Relaxed structures: Pnnm NiSb2(010) on P6/mmm CoSn(20-21)

5 cells of NiSb2(010) on 2 of CoSn(20-21), with [100] along [1-210]; the film is strained by +1.1% and −1.3% in the plane and +0.1% along its normal. The learned potential PET-MAD placed the film on the substrate, for up to three pairs of terminations. DFT then relaxed up to 6 Å on each side of the interface, with the rest of the substrate held and the rest of the film rigid, and the same atoms of each slab alone.

The interface (36 Co, 20 Ni, 40 Sb and 36 Sn atoms), relaxed in r2SCAN+rVV10:
132
Lattice="5.2309 0 0 0 18.9969 0 0 0 38.4" pbc="T T F"
Sn 5.22 6.163 7.417
Sn 2.605 15.662 7.417
Sn 2.613 1.806 7.918
Co 5.229 8.693 7.884
Sn 2.61 8.83 7.87
Sn 5.228 11.304 7.918
Co 2.613 18.192 7.884
Sn 5.226 18.329 7.87
Co 1.403 4.119 8.068
Co 3.815 4.117 8.067
Co 1.199 13.616 8.067
Co 4.019 13.617 8.068
Sn 5.228 2.543 9.43
Sn 2.612 12.041 9.43
Co 1.338 0.406 9.829
Co 3.886 0.405 9.829
Co 1.27 9.904 9.829
Co 3.953 9.904 9.829
Co 5.228 5.135 9.861
Sn 2.612 5.215 9.936
Co 2.613 14.634 9.861
Sn 5.227 14.713 9.936
Sn 5.23 7.67 10.147
Sn 2.614 17.169 10.147
Sn 2.614 8.449 11.484
Sn 5.229 17.948 11.484
Sn 2.613 1.511 11.808
Co 5.228 1.5 11.804
Co 2.613 10.999 11.804
Sn 5.229 11.009 11.808
Co 1.295 6.258 11.858
Co 3.933 6.257 11.856
Co 1.317 15.755 11.856
Co 3.91 15.756 11.858
Sn 0 4.039 12.146
Sn 2.616 13.538 12.146
Sn 2.613 4.779 13.495
Sn 0.006 14.285 13.515
Co 1.33 2.59 13.822
Co 3.929 2.601 13.837
Co 2.537 7.349 13.804
Sn 5.142 7.316 13.786
Co 1.288 12.064 13.778
Co 3.929 12.073 13.775
Sn 2.652 16.844 13.818
Co 0.041 16.851 13.85
Sn 0.043 0.417 14.146
Sn 2.546 9.893 14.117
Sn 2.664 1.151 15.54
Sn 5.141 10.655 15.49
Co 1.111 8.399 15.684
Sn 2.654 13.037 15.729
Sn -0.001 3.685 15.809
Co 2.595 3.683 15.85
Co 3.819 8.414 15.773
Co 0.068 13.154 15.82
Co 1.391 17.943 15.799
Co 3.973 17.953 15.787
Sn 2.485 6.266 16.093
Sn 0.111 15.764 16.183
Sn 2.728 16.421 17.399
Sn 5.177 7.083 17.618
Sn 2.305 9.361 17.609
Co 4.034 14.132 17.55
Co 1.555 14.209 17.626
Co 3.842 4.901 17.685
Sn 0.104 0.014 17.761
Co 4.957 9.664 17.794
Co 2.718 0.029 17.907
Co 1.32 4.817 17.886
Sn 2.44 2.53 18.298
Sn 0.389 12.118 18.386
Sb 4.992 3.606 19.37
Sb 2.839 6.226 19.589
Sb 3.104 13.93 19.769
Sb 3.536 10.161 19.986
Sb 3.193 17.704 19.987
Ni 1.798 0.614 20.605
Ni 1.886 8.271 20.728
Ni 1.632 4.463 20.824
Ni 1.857 12.003 20.76
Ni 1.819 15.777 20.881
Sb 0.202 6.458 21.487
Sb 0.314 13.899 21.548
Sb 0.368 17.702 21.541
Sb 0.498 10.113 21.729
Sb 0.532 2.371 21.775
Sb 3.012 0.622 22.895
Sb 2.988 4.424 22.916
Sb 3.01 8.211 22.973
Sb 2.997 12.019 23.016
Sb 3.005 15.771 23.046
Ni 4.455 17.711 23.85
Ni 4.448 2.518 23.873
Ni 4.455 6.317 23.853
Ni 4.468 10.109 23.902
Ni 4.474 13.89 23.883
Sb 0.715 0.599 24.721
Sb 0.732 4.436 24.71
Sb 0.709 8.184 24.732
Sb 0.717 12.014 24.75
Sb 0.694 15.803 24.747
Sb 3.299 2.51 26.128
Sb 3.299 6.309 26.128
Sb 3.299 10.109 26.128
Sb 3.299 13.908 26.128
Sb 3.299 17.707 26.128
Ni 1.828 0.61 26.998
Ni 1.828 4.409 26.998
Ni 1.828 8.208 26.998
Ni 1.828 12.008 26.998
Ni 1.828 15.807 26.998
Sb 0.37 2.509 27.84
Sb 0.37 6.308 27.84
Sb 0.37 10.108 27.84
Sb 0.37 13.907 27.84
Sb 0.37 17.707 27.84
Sb 2.792 0.605 29.439
Sb 2.792 4.404 29.439
Sb 2.792 8.204 29.439
Sb 2.792 12.003 29.439
Sb 2.792 15.802 29.439
Ni 4.393 2.504 29.959
Ni 4.393 6.303 29.959
Ni 4.393 10.102 29.959
Ni 4.393 13.902 29.959
Ni 4.393 17.701 29.959
Sb 0.377 0.604 31.071
Sb 0.377 4.404 31.071
Sb 0.377 8.203 31.071
Sb 0.377 12.003 31.071
Sb 0.377 15.802 31.071

The slab of P6/mmm CoSn(20-21) alone (36 Co and 36 Sn atoms), relaxed in r2SCAN+rVV10:
72
Lattice="5.2309 0 0 0 18.9969 0 0 0 24" pbc="T T F"
Sn 5.22 6.163 6.602
Sn 2.605 15.662 6.602
Sn 2.613 1.806 7.103
Co 5.229 8.693 7.069
Sn 2.61 8.83 7.055
Sn 5.228 11.304 7.103
Co 2.613 18.192 7.069
Sn 5.226 18.329 7.055
Co 1.403 4.119 7.253
Co 3.815 4.117 7.252
Co 1.199 13.616 7.252
Co 4.019 13.617 7.253
Sn 5.228 2.543 8.615
Sn 2.612 12.041 8.615
Co 1.338 0.406 9.014
Co 3.886 0.405 9.014
Co 5.228 5.135 9.046
Co 1.27 9.904 9.014
Co 3.953 9.904 9.014
Co 2.613 14.634 9.046
Sn 2.612 5.215 9.12
Sn 5.227 14.713 9.12
Sn 5.23 7.67 9.332
Sn 2.614 17.169 9.332
Sn 2.614 8.449 10.669
Sn 5.229 17.948 10.669
Sn 2.613 1.511 10.993
Co 5.228 1.5 10.989
Co 1.295 6.258 11.043
Co 3.933 6.257 11.041
Co 2.613 10.999 10.989
Sn 5.229 11.009 10.993
Co 1.317 15.755 11.041
Co 3.91 15.756 11.043
Sn 0 4.039 11.331
Sn 2.616 13.538 11.331
Sn 2.615 4.799 12.696
Sn 0 14.298 12.696
Co 1.322 2.574 12.959
Co 3.908 2.574 12.959
Co 2.615 7.345 13.037
Sn 5.23 7.323 13.045
Co 1.292 12.073 12.959
Co 3.937 12.072 12.959
Sn 2.614 16.822 13.045
Co 5.23 16.843 13.037
Sn 5.23 0.391 13.337
Sn 2.615 9.89 13.337
Sn 2.615 1.171 14.676
Sn 0 10.669 14.676
Sn 0 3.573 14.892
Sn 2.616 13.072 14.892
Co 2.616 3.7 14.985
Co 1.277 8.44 15.007
Co 3.953 8.44 15.007
Co 0 13.198 14.985
Co 1.338 17.938 15.007
Co 3.892 17.938 15.007
Sn 2.615 6.301 15.413
Sn 0 15.799 15.413
Co 1.175 4.723 16.748
Co 4.056 4.723 16.748
Co 1.441 14.221 16.748
Co 3.791 14.221 16.748
Co 2.615 0.157 16.938
Sn 0 7.055 16.922
Co 0 9.655 16.938
Sn 2.615 16.553 16.922
Sn 0 0.004 16.964
Sn 2.615 9.503 16.964
Sn 2.616 2.694 17.433
Sn 0 12.193 17.433

The strained slab of Pnnm NiSb2(010) alone (20 Ni and 40 Sb atoms), relaxed in r2SCAN+rVV10:
60
Lattice="5.2309 0 0 0 18.9969 0 0 0 25.6" pbc="T T F"
Sb 2.961 2.517 7.125
Sb 2.961 6.316 7.125
Sb 2.961 10.115 7.125
Sb 2.96 13.915 7.125
Sb 2.96 17.714 7.125
Ni 1.723 0.617 8.238
Ni 1.723 4.416 8.238
Ni 1.723 8.216 8.238
Ni 1.723 12.015 8.238
Ni 1.723 15.815 8.238
Sb 0.133 2.517 8.791
Sb 0.133 6.316 8.79
Sb 0.133 10.115 8.791
Sb 0.133 13.915 8.79
Sb 0.133 17.714 8.79
Sb 2.993 0.617 10.338
Sb 2.993 4.417 10.338
Sb 2.993 8.216 10.338
Sb 2.993 12.015 10.338
Sb 2.993 15.815 10.338
Ni 4.434 2.517 11.237
Ni 4.434 6.317 11.237
Ni 4.434 10.116 11.237
Ni 4.434 13.915 11.237
Ni 4.434 17.715 11.237
Sb 0.69 0.618 12.093
Sb 0.69 4.417 12.093
Sb 0.69 8.216 12.093
Sb 0.69 12.016 12.093
Sb 0.69 15.815 12.093
Sb 3.288 2.518 13.49
Sb 3.288 6.317 13.49
Sb 3.288 10.117 13.49
Sb 3.288 13.916 13.49
Sb 3.288 17.715 13.49
Ni 1.818 0.618 14.361
Ni 1.818 4.417 14.361
Ni 1.818 8.216 14.361
Ni 1.818 12.016 14.361
Ni 1.818 15.815 14.361
Sb 0.359 2.517 15.203
Sb 0.359 6.316 15.203
Sb 0.359 10.116 15.203
Sb 0.359 13.915 15.203
Sb 0.359 17.715 15.203
Sb 2.781 0.613 16.802
Sb 2.781 4.412 16.802
Sb 2.781 8.211 16.802
Sb 2.781 12.011 16.802
Sb 2.781 15.81 16.802
Ni 4.383 2.512 17.322
Ni 4.383 6.311 17.322
Ni 4.383 10.11 17.322
Ni 4.383 13.91 17.322
Ni 4.383 17.709 17.322
Sb 0.366 0.612 18.434
Sb 0.366 4.412 18.434
Sb 0.366 8.211 18.434
Sb 0.366 12.011 18.434
Sb 0.366 15.81 18.434
